Relaxed structures from a DFT study of a Si vacancy near the interface of pseudomorphic Si0.5Ge0.5 on Si(001)

They can include metastable forms and reference structures, such as a clean host or a free molecule. Learned potentials proposed many of the starting structures, and made any amorphous part.

A periodic cell (Ge60Si179, charge -4), relaxed in r2SCAN:
239
Lattice="12.174 0 0 0 12.174 0 0 0 33.1968" pbc="T T T"
Ge 7.902 0.602 0.704
Si 11.583 1.826 0.688
Si 3.039 3.032 0.745
Si 6.668 4.273 0.683
Ge 10.338 5.481 0.679
Ge 1.828 6.679 0.73
Si 5.46 7.973 0.7
Ge 9.111 9.17 0.714
Ge 0.622 10.32 0.713
Si 4.261 11.58 0.739
Ge 0.014 0.032 2.131
Si 3.639 1.218 2.128
Ge 7.237 2.462 2.125
Ge 10.985 3.639 2.115
Si 2.401 4.827 2.131
Ge 6.062 6.118 2.069
Ge 9.773 7.327 2.149
Si 1.217 8.508 2.143
Si 4.882 9.772 2.112
Si 8.47 10.97 2.144
Si 1.849 0.638 3.537
Si 5.426 1.812 3.536
Ge 9.11 3.066 3.54
Si 0.609 4.28 3.54
Ge 4.212 5.498 3.521
Ge 7.88 6.752 3.547
Si 11.621 7.9 3.539
Ge 3.041 9.172 3.531
Si 6.667 10.383 3.528
Ge 10.302 11.577 3.529
Si 6.059 0.019 4.918
Si 0.002 6.087 4.911
Si 3.626 7.329 4.926
Si 7.264 8.586 4.919
Ge 10.972 9.721 4.93
Si 2.445 11.027 4.928
Ge 9.707 1.238 5.01
Ge 1.203 2.454 4.967
Ge 4.839 3.641 4.967
Ge 8.473 4.896 4.987
Si 7.827 0.65 6.344
Ge 1.819 6.692 6.339
Ge 5.449 7.938 6.318
Si 4.244 11.629 6.301
Si 11.553 1.851 6.402
Si 3.012 3.093 6.396
Si 6.66 4.251 6.38
Ge 10.366 5.513 6.373
Ge 9.095 9.122 6.351
Ge 0.621 10.45 6.361
Si 7.235 2.445 7.74
Ge 4.826 9.815 7.731
Ge 8.525 11.029 7.744
Si 12.155 0.073 7.813
Ge 3.631 1.25 7.77
Si 10.961 3.664 7.753
Si 2.439 4.89 7.786
Ge 6.055 6.084 7.783
Si 9.683 7.311 7.792
Ge 1.173 8.555 7.77
Ge 9.099 3.05 9.103
Si 1.792 0.663 9.19
Si 5.455 1.906 9.174
Ge 0.594 4.287 9.19
Si 4.22 5.499 9.195
Si 7.885 6.729 9.165
Ge 11.486 7.948 9.214
Ge 3.002 9.2 9.213
Ge 6.674 10.429 9.173
Si 10.351 11.592 9.17
Ge 6.069 0.111 10.616
Ge 9.69 1.219 10.586
Si 1.23 2.46 10.6
Si 4.802 3.684 10.566
Ge 8.47 4.891 10.555
Si 12.172 6.128 10.601
Ge 3.648 7.333 10.636
Ge 7.283 8.558 10.582
Si 10.871 9.799 10.591
Si 2.377 11.048 10.576
Ge 11.568 1.836 11.995
Si 3.017 3.087 11.985
Ge 6.628 4.233 12.01
Ge 10.333 5.514 11.978
Si 1.79 6.706 12.005
Si 5.473 8.022 12.023
Si 9.073 9.248 11.999
Ge 0.548 10.415 11.965
Ge 4.178 11.659 12.006
Si 7.895 0.662 12.057
Si 12.107 0.014 13.429
Si 3.65 1.333 13.403
Ge 10.923 3.67 13.45
Si 2.408 4.902 13.374
Ge 6.061 6.174 13.377
Ge 9.652 7.381 13.37
Ge 1.221 8.566 13.393
Si 8.432 11.008 13.425
Si 7.216 2.415 13.465
Ge 4.965 9.877 13.469
Ge 1.802 0.649 14.746
Si 4.211 5.595 14.733
Si 9.034 3.082 14.793
Si 0.628 4.279 14.787
Si 7.863 6.762 14.818
Ge 11.513 7.973 14.797
Si 10.268 11.592 14.762
Ge 3.081 9.196 14.851
Ge 5.439 1.688 14.97
Ge 6.631 10.842 15.05
Si 4.892 3.797 16.009
Ge 7.22 8.663 16.138
Ge 9.535 1.205 16.2
Ge 1.232 2.465 16.228
Si 8.496 4.924 16.156
Ge 0.001 6.092 16.184
Si 3.631 7.324 16.193
Si 10.829 9.783 16.167
Ge 2.361 11.027 16.297
Si 11.488 1.793 17.549
Si 3.261 3.015 17.459
Si 6.682 4.308 17.513
Si 10.321 5.472 17.548
Si 0.467 10.29 17.528
Si 7.588 0.632 17.613
Si 1.862 6.656 17.568
Si 5.418 7.989 17.558
Si 9.06 9.159 17.567
Si 4.995 1.298 17.875
Si 3.596 11.703 18.253
Si 11.022 3.661 18.9
Si 2.551 4.794 18.869
Si 6.093 6.141 18.887
Si 9.733 7.319 18.896
Si 1.198 8.486 18.905
Si 8.432 10.999 18.907
Si 12.098 12.112 18.891
Si 7.48 2.55 18.957
Si 4.756 9.766 18.998
Si 1.953 0.338 20.022
Si 5.612 1.833 20.15
Si 0.718 4.199 20.213
Si 9.262 3.108 20.318
Si 4.313 5.454 20.262
Si 7.924 6.697 20.264
Si 11.567 7.862 20.269
Si 3.006 9.011 20.34
Si 6.658 10.323 20.289
Si 10.291 11.537 20.266
Si 1.365 2.278 21.441
Si 6.102 0.017 21.59
Si 9.767 1.206 21.626
Si 4.914 3.593 21.558
Si 0.043 6.015 21.602
Si 7.301 8.503 21.635
Si 10.95 9.706 21.62
Si 2.419 10.868 21.64
Si 8.559 4.892 21.651
Si 3.655 7.212 21.668
Si 11.673 1.76 22.891
Si 3.083 2.981 22.913
Si 4.272 11.544 22.949
Si 7.927 0.592 22.977
Si 6.715 4.223 22.957
Si 10.395 5.461 22.994
Si 1.828 6.631 23.008
Si 5.486 7.875 22.995
Si 9.136 9.099 22.992
Si 0.598 10.3 22.999
Si 3.672 1.186 24.322
Si 7.328 2.413 24.339
Si 11.019 3.59 24.292
Si 2.45 4.789 24.32
Si 6.105 6.042 24.338
Si 4.883 9.723 24.327
Si 8.538 10.939 24.341
Si 0.022 12.146 24.338
Si 9.772 7.282 24.356
Si 1.226 8.478 24.352
Si 1.849 0.587 25.697
Si 5.495 1.801 25.693
Si 9.178 3.009 25.676
Si 0.63 4.22 25.699
Si 4.272 5.432 25.688
Si 7.935 6.659 25.701
Si 11.582 7.895 25.729
Si 3.06 9.108 25.696
Si 6.709 10.324 25.699
Si 10.365 11.551 25.704
Si 3.662 7.271 27.048
Si 9.755 1.197 27.069
Si 1.232 2.406 27.071
Si 4.886 3.62 27.065
Si 8.553 4.831 27.054
Si 0.017 6.053 27.065
Si 7.319 8.493 27.058
Si 10.972 9.729 27.076
Si 2.45 10.936 27.061
Si 6.098 12.15 27.062
Si 7.92 0.594 28.426
Si 11.58 1.81 28.434
Si 3.057 3.028 28.432
Si 6.717 4.234 28.421
Si 10.363 5.456 28.43
Si 1.84 6.681 28.426
Si 5.486 7.884 28.415
Si 9.136 9.118 28.429
Si 0.626 10.344 28.431
Si 4.27 11.55 28.427
Si 3.657 1.201 29.796
Si 7.307 2.412 29.8
Si 10.967 3.635 29.801
Si 2.449 4.86 29.795
Si 6.093 6.062 29.785
Si 9.74 7.287 29.789
Si 1.227 8.515 29.789
Si 4.875 9.715 29.777
Si 8.523 10.946 29.796
Si 0.018 12.166 29.803
Si 11.566 7.913 31.144
Si 1.841 0.603 31.177
Si 5.471 1.822 31.167
Si 9.134 3.031 31.16
Si 0.624 4.251 31.16
Si 4.269 5.473 31.169
Si 7.905 6.691 31.156
Si 3.053 9.127 31.157
Si 6.686 10.343 31.151
Si 10.356 11.567 31.151
Si 9.765 1.216 32.524
Si 1.235 2.434 32.54
Si 4.846 3.642 32.543
Si 8.484 4.852 32.508
Si 0.006 6.089 32.491
Si 3.67 7.313 32.526
Si 7.277 8.519 32.515
Si 10.955 9.741 32.5
Si 2.473 10.953 32.533
Si 6.053 12.158 32.519

A periodic cell (Ge60Si179, charge -4), relaxed in r2SCAN:
239
Lattice="12.174 0 0 0 12.174 0 0 0 33.1968" pbc="T T T"
Ge 7.909 0.6 0.703
Si 11.589 1.824 0.687
Si 3.043 3.026 0.742
Si 6.673 4.27 0.683
Ge 10.343 5.476 0.68
Ge 1.831 6.675 0.731
Si 5.463 7.971 0.7
Ge 9.116 9.169 0.714
Ge 0.627 10.318 0.714
Si 4.266 11.578 0.738
Ge 0.029 0.031 2.128
Si 3.653 1.214 2.128
Ge 7.252 2.458 2.124
Ge 10.998 3.634 2.116
Si 2.415 4.821 2.127
Ge 6.076 6.115 2.066
Ge 9.787 7.325 2.146
Si 1.229 8.505 2.141
Si 4.895 9.77 2.111
Si 8.484 10.969 2.143
Si 1.867 0.626 3.536
Si 5.446 1.799 3.534
Ge 9.129 3.05 3.541
Si 0.628 4.268 3.538
Ge 4.232 5.483 3.517
Ge 7.899 6.74 3.543
Si 11.638 7.89 3.536
Ge 3.059 9.16 3.526
Si 6.686 10.373 3.526
Ge 10.323 11.568 3.525
Si 6.086 0.008 4.918
Si 0.028 6.076 4.905
Si 3.654 7.316 4.916
Si 7.293 8.576 4.913
Ge 11 9.713 4.925
Si 2.472 11.015 4.925
Ge 9.732 1.222 5.013
Ge 1.229 2.441 4.966
Ge 4.867 3.627 4.962
Ge 8.499 4.884 4.982
Si 7.856 0.627 6.348
Ge 1.852 6.674 6.329
Ge 5.481 7.92 6.306
Ge 9.128 9.107 6.342
Si 4.273 11.609 6.297
Si 11.584 1.829 6.402
Si 3.043 3.073 6.391
Si 6.692 4.229 6.374
Ge 10.397 5.493 6.366
Ge 0.654 10.43 6.357
Si 7.274 2.426 7.739
Si 10.996 3.644 7.747
Ge 4.865 9.793 7.724
Ge 8.558 11.003 7.748
Si 0.021 0.05 7.812
Ge 3.667 1.229 7.766
Si 2.475 4.874 7.774
Ge 6.091 6.067 7.767
Si 9.728 7.296 7.777
Ge 1.219 8.535 7.762
Ge 9.142 3.026 9.106
Si 7.931 6.708 9.138
Si 1.835 0.634 9.191
Si 5.495 1.878 9.168
Ge 0.637 4.259 9.178
Si 4.259 5.479 9.178
Ge 11.539 7.915 9.201
Ge 3.05 9.174 9.209
Ge 6.709 10.387 9.179
Si 10.393 11.563 9.167
Si 4.842 3.667 10.543
Ge 8.516 4.885 10.536
Ge 6.119 0.081 10.608
Ge 9.741 1.189 10.586
Si 1.277 2.437 10.592
Si 0.048 6.095 10.593
Ge 3.698 7.306 10.631
Ge 7.327 8.507 10.584
Si 10.933 9.763 10.573
Si 2.437 11.02 10.578
Ge 11.624 1.809 11.995
Si 3.067 3.066 11.969
Ge 6.673 4.219 11.97
Ge 10.379 5.492 11.968
Si 1.842 6.669 11.994
Si 5.525 7.96 12.04
Si 9.14 9.194 11.97
Ge 0.605 10.384 11.957
Ge 4.24 11.637 12.014
Si 7.944 0.631 12.052
Si 3.737 1.336 13.395
Si 7.239 2.409 13.416
Ge 10.934 3.638 13.438
Si 2.438 4.862 13.371
Ge 6.066 6.09 13.413
Ge 9.708 7.35 13.378
Ge 1.273 8.527 13.376
Si 8.545 10.958 13.379
Si 0.021 12.163 13.425
Ge 5.038 9.839 13.462
Ge 1.901 0.636 14.74
Si 10.357 11.565 14.747
Si 9.047 3.014 14.775
Si 0.63 4.265 14.761
Si 4.22 5.454 14.802
Si 7.915 6.665 14.8
Ge 11.572 7.967 14.809
Ge 3.15 9.143 14.816
Ge 5.559 1.581 14.954
Ge 6.808 10.708 15.033
Si 4.844 3.603 16.096
Ge 7.347 8.552 16.134
Ge 9.451 1.101 16.174
Ge 1.151 2.433 16.192
Si 8.487 4.832 16.153
Ge 0.012 6.067 16.187
Si 3.687 7.273 16.189
Si 11.011 9.82 16.189
Ge 2.707 11.063 16.244
Si 7.285 0.285 17.332
Si 11.408 1.772 17.518
Si 3.057 3.039 17.543
Si 6.637 4.22 17.505
Si 10.304 5.436 17.535
Si 5.507 7.914 17.549
Si 0.714 10.403 17.534
Si 1.864 6.701 17.563
Si 9.186 9.132 17.558
Si 4.698 11.738 17.605
Si 7.198 2.291 18.774
Si 8.422 10.954 18.843
Si 12.141 0.001 18.892
Si 3.66 1.218 18.925
Si 10.9 3.608 18.892
Si 2.432 4.853 18.907
Si 6.082 6.061 18.886
Si 9.751 7.284 18.892
Si 1.23 8.539 18.893
Si 4.897 9.758 18.904
Si 1.802 0.611 20.246
Si 9.035 2.965 20.178
Si 0.58 4.238 20.241
Si 7.908 6.674 20.249
Si 11.571 7.9 20.25
Si 3.055 9.142 20.249
Si 10.281 11.553 20.207
Si 5.456 1.849 20.292
Si 4.259 5.47 20.267
Si 6.704 10.289 20.3
Si 9.707 1.198 21.592
Si 1.2 2.428 21.618
Si 8.495 4.816 21.575
Si 12.166 6.069 21.611
Si 3.646 7.304 21.615
Si 10.923 9.734 21.587
Si 2.417 10.958 21.611
Si 6.074 12.158 21.611
Si 4.859 3.661 21.653
Si 7.303 8.477 21.65
Si 7.897 0.591 22.977
Si 11.536 1.818 22.962
Si 3.024 3.041 22.989
Si 6.692 4.259 22.993
Si 10.325 5.447 22.951
Si 1.818 6.685 22.974
Si 5.465 7.894 22.996
Si 9.129 9.109 22.988
Si 0.582 10.341 22.958
Si 4.247 11.562 22.976
Si 3.639 1.211 24.342
Si 7.297 2.422 24.342
Si 10.941 3.641 24.336
Si 2.421 4.865 24.348
Si 9.733 7.275 24.334
Si 1.199 8.516 24.328
Si 4.856 9.733 24.34
Si 8.512 10.942 24.342
Si 12.154 12.167 24.328
Si 6.079 6.076 24.361
Si 1.808 0.605 25.696
Si 5.469 1.819 25.705
Si 9.121 3.035 25.707
Si 0.593 4.257 25.704
Si 4.249 5.465 25.713
Si 7.91 6.689 25.713
Si 11.555 7.898 25.7
Si 3.028 9.124 25.696
Si 6.684 10.339 25.705
Si 10.337 11.557 25.704
Si 9.733 1.21 27.07
Si 1.208 2.432 27.065
Si 4.863 3.641 27.073
Si 8.514 4.859 27.074
Si 12.166 6.082 27.072
Si 3.641 7.299 27.064
Si 7.298 8.516 27.071
Si 10.946 9.729 27.065
Si 2.423 10.953 27.058
Si 6.078 12.167 27.067
Si 7.903 0.605 28.43
Si 11.561 1.824 28.431
Si 3.036 3.039 28.433
Si 6.689 4.252 28.438
Si 10.341 5.474 28.436
Si 1.82 6.696 28.435
Si 5.468 7.903 28.427
Si 9.121 9.13 28.436
Si 0.603 10.347 28.425
Si 4.249 11.562 28.425
Si 0.006 0.001 29.794
Si 3.645 1.213 29.795
Si 7.295 2.425 29.803
Si 10.955 3.648 29.8
Si 2.435 4.871 29.797
Si 6.075 6.08 29.797
Si 9.726 7.301 29.797
Si 1.214 8.529 29.794
Si 4.862 9.733 29.783
Si 8.515 10.96 29.8
Si 11.558 7.919 31.148
Si 1.831 0.605 31.172
Si 5.463 1.826 31.168
Si 9.127 3.037 31.16
Si 0.615 4.255 31.159
Si 4.256 5.479 31.174
Si 7.896 6.697 31.162
Si 3.046 9.134 31.16
Si 6.68 10.351 31.153
Si 10.353 11.575 31.151
Si 9.768 1.223 32.524
Si 1.234 2.437 32.537
Si 4.846 3.646 32.543
Si 8.485 4.856 32.51
Si 0.005 6.092 32.492
Si 3.667 7.319 32.528
Si 7.276 8.526 32.517
Si 10.956 9.749 32.502
Si 2.472 10.96 32.534
Si 6.055 12.165 32.52

A periodic cell (Ge60Si179, charge -3, net moment 1 μB), relaxed in r2SCAN:
239
Lattice="12.174 0 0 0 12.174 0 0 0 33.1968" pbc="T T T"
Ge 7.902 0.602 0.705
Si 11.582 1.825 0.689
Si 3.039 3.032 0.746
Si 6.668 4.273 0.684
Ge 10.339 5.48 0.68
Ge 1.828 6.679 0.729
Si 5.46 7.972 0.7
Ge 9.11 9.169 0.714
Ge 0.621 10.319 0.714
Si 4.261 11.579 0.739
Ge 0.015 0.031 2.131
Si 3.641 1.217 2.128
Ge 7.239 2.462 2.125
Ge 10.986 3.639 2.116
Si 2.403 4.827 2.13
Ge 6.063 6.118 2.07
Ge 9.774 7.326 2.148
Si 1.218 8.507 2.142
Si 4.882 9.771 2.112
Si 8.471 10.97 2.143
Si 1.849 0.636 3.537
Si 5.428 1.811 3.537
Ge 9.112 3.065 3.54
Si 0.611 4.279 3.54
Ge 4.214 5.497 3.522
Ge 7.882 6.75 3.547
Si 11.622 7.899 3.538
Ge 3.042 9.169 3.53
Si 6.668 10.381 3.528
Ge 10.304 11.575 3.53
Si 6.062 0.019 4.919
Si 0.005 6.087 4.912
Si 3.629 7.328 4.927
Si 7.266 8.585 4.92
Ge 10.975 9.72 4.931
Si 2.447 11.026 4.928
Ge 9.709 1.237 5.01
Ge 1.207 2.453 4.968
Ge 4.842 3.641 4.967
Ge 8.476 4.895 4.987
Si 7.829 0.649 6.344
Ge 1.821 6.692 6.34
Ge 5.452 7.936 6.319
Si 4.245 11.627 6.301
Si 11.555 1.849 6.401
Si 3.015 3.092 6.396
Si 6.662 4.25 6.38
Ge 10.369 5.511 6.373
Ge 9.097 9.12 6.35
Ge 0.623 10.448 6.361
Si 7.238 2.444 7.74
Ge 4.827 9.814 7.731
Ge 8.527 11.027 7.744
Si 12.158 0.072 7.812
Ge 3.634 1.248 7.771
Si 10.965 3.662 7.753
Si 2.442 4.89 7.786
Ge 6.057 6.083 7.784
Si 9.686 7.309 7.791
Ge 1.176 8.555 7.771
Ge 9.102 3.049 9.104
Si 1.794 0.661 9.19
Si 5.458 1.904 9.174
Ge 0.598 4.285 9.191
Si 4.222 5.498 9.197
Si 7.888 6.727 9.165
Ge 11.487 7.946 9.214
Ge 3.004 9.198 9.214
Ge 6.676 10.427 9.172
Si 10.353 11.591 9.17
Ge 6.071 0.109 10.616
Ge 9.694 1.218 10.586
Si 1.234 2.459 10.601
Si 4.805 3.682 10.566
Ge 8.474 4.889 10.556
Si 0.001 6.127 10.601
Ge 3.65 7.332 10.637
Ge 7.287 8.558 10.58
Si 10.873 9.798 10.592
Si 2.379 11.047 10.577
Ge 11.571 1.835 11.995
Si 3.021 3.086 11.986
Ge 6.629 4.232 12.01
Ge 10.337 5.513 11.979
Si 1.791 6.705 12.004
Si 5.478 8.021 12.021
Si 9.074 9.246 11.999
Ge 0.55 10.414 11.966
Ge 4.181 11.657 12.005
Si 7.898 0.661 12.056
Si 12.108 0.013 13.43
Si 3.65 1.33 13.404
Si 2.41 4.901 13.374
Ge 6.063 6.174 13.376
Ge 9.655 7.381 13.37
Ge 1.223 8.565 13.393
Si 8.434 11.008 13.426
Si 7.219 2.414 13.466
Ge 10.927 3.669 13.45
Ge 4.966 9.877 13.47
Ge 1.803 0.647 14.748
Si 4.212 5.598 14.731
Si 9.036 3.083 14.793
Si 0.631 4.278 14.789
Si 7.865 6.763 14.817
Ge 11.515 7.973 14.797
Si 10.269 11.592 14.764
Ge 3.082 9.195 14.851
Ge 5.439 1.694 14.969
Ge 6.631 10.843 15.05
Si 4.894 3.802 16.007
Ge 7.218 8.664 16.137
Ge 9.535 1.207 16.2
Ge 1.234 2.464 16.229
Si 8.497 4.926 16.156
Ge 0.002 6.091 16.184
Si 3.631 7.324 16.194
Si 10.831 9.782 16.167
Ge 2.362 11.025 16.297
Si 3.266 3.015 17.456
Si 6.683 4.311 17.513
Si 10.321 5.473 17.548
Si 0.468 10.29 17.529
Si 7.589 0.636 17.614
Si 11.489 1.793 17.551
Si 1.862 6.655 17.568
Si 5.417 7.989 17.558
Si 9.06 9.159 17.566
Si 4.999 1.291 17.867
Si 3.596 11.702 18.253
Si 11.02 3.661 18.9
Si 2.552 4.792 18.869
Si 6.093 6.143 18.887
Si 9.732 7.319 18.896
Si 1.198 8.485 18.906
Si 8.43 10.998 18.906
Si 12.098 12.112 18.892
Si 7.478 2.553 18.959
Si 4.753 9.765 19
Si 1.954 0.339 20.021
Si 5.608 1.832 20.146
Si 0.717 4.199 20.212
Si 9.261 3.109 20.319
Si 4.312 5.455 20.262
Si 7.923 6.698 20.265
Si 11.565 7.863 20.268
Si 3.004 9.012 20.342
Si 6.655 10.324 20.289
Si 10.288 11.539 20.265
Si 1.365 2.28 21.44
Si 6.099 0.018 21.59
Si 9.763 1.208 21.626
Si 4.911 3.592 21.555
Si 0.041 6.016 21.601
Si 7.298 8.504 21.635
Si 10.946 9.708 21.618
Si 2.415 10.87 21.639
Si 8.557 4.893 21.651
Si 3.653 7.212 21.669
Si 11.671 1.76 22.89
Si 3.081 2.982 22.913
Si 4.269 11.546 22.949
Si 7.923 0.594 22.977
Si 6.713 4.223 22.957
Si 10.392 5.461 22.994
Si 1.825 6.632 23.008
Si 5.483 7.876 22.995
Si 9.133 9.101 22.991
Si 0.593 10.303 22.999
Si 3.669 1.187 24.323
Si 7.325 2.413 24.34
Si 11.018 3.591 24.29
Si 2.447 4.79 24.32
Si 6.102 6.043 24.337
Si 4.88 9.724 24.328
Si 8.535 10.941 24.341
Si 0.018 12.148 24.339
Si 9.77 7.283 24.356
Si 1.223 8.48 24.351
Si 1.845 0.588 25.697
Si 5.492 1.802 25.694
Si 9.176 3.009 25.674
Si 0.627 4.22 25.699
Si 4.269 5.433 25.688
Si 7.932 6.66 25.7
Si 11.579 7.896 25.728
Si 3.056 9.11 25.695
Si 6.705 10.326 25.698
Si 10.36 11.552 25.704
Si 3.659 7.272 27.047
Si 9.752 1.198 27.07
Si 1.23 2.407 27.072
Si 4.883 3.622 27.065
Si 8.552 4.832 27.053
Si 0.014 6.055 27.065
Si 7.315 8.494 27.057
Si 10.969 9.73 27.076
Si 2.447 10.937 27.061
Si 6.095 12.152 27.062
Si 7.917 0.595 28.427
Si 11.577 1.81 28.436
Si 3.055 3.029 28.432
Si 6.715 4.234 28.421
Si 10.361 5.457 28.431
Si 1.837 6.682 28.426
Si 5.483 7.885 28.414
Si 9.133 9.119 28.429
Si 0.623 10.345 28.431
Si 4.268 11.55 28.426
Si 3.656 1.202 29.796
Si 7.305 2.414 29.801
Si 10.966 3.636 29.801
Si 2.447 4.861 29.795
Si 6.092 6.063 29.784
Si 9.738 7.289 29.789
Si 1.225 8.517 29.789
Si 4.873 9.716 29.777
Si 8.522 10.947 29.796
Si 0.017 12.166 29.803
Si 11.564 7.914 31.144
Si 1.839 0.603 31.176
Si 5.469 1.822 31.168
Si 9.133 3.031 31.16
Si 0.623 4.251 31.159
Si 4.268 5.473 31.167
Si 7.903 6.691 31.155
Si 3.052 9.127 31.156
Si 6.684 10.342 31.15
Si 10.355 11.567 31.152
Si 9.764 1.217 32.525
Si 1.235 2.434 32.541
Si 4.846 3.643 32.543
Si 8.484 4.852 32.509
Si 0.005 6.089 32.491
Si 3.67 7.314 32.525
Si 7.277 8.519 32.515
Si 10.954 9.742 32.502
Si 2.472 10.953 32.534
Si 6.053 12.159 32.519
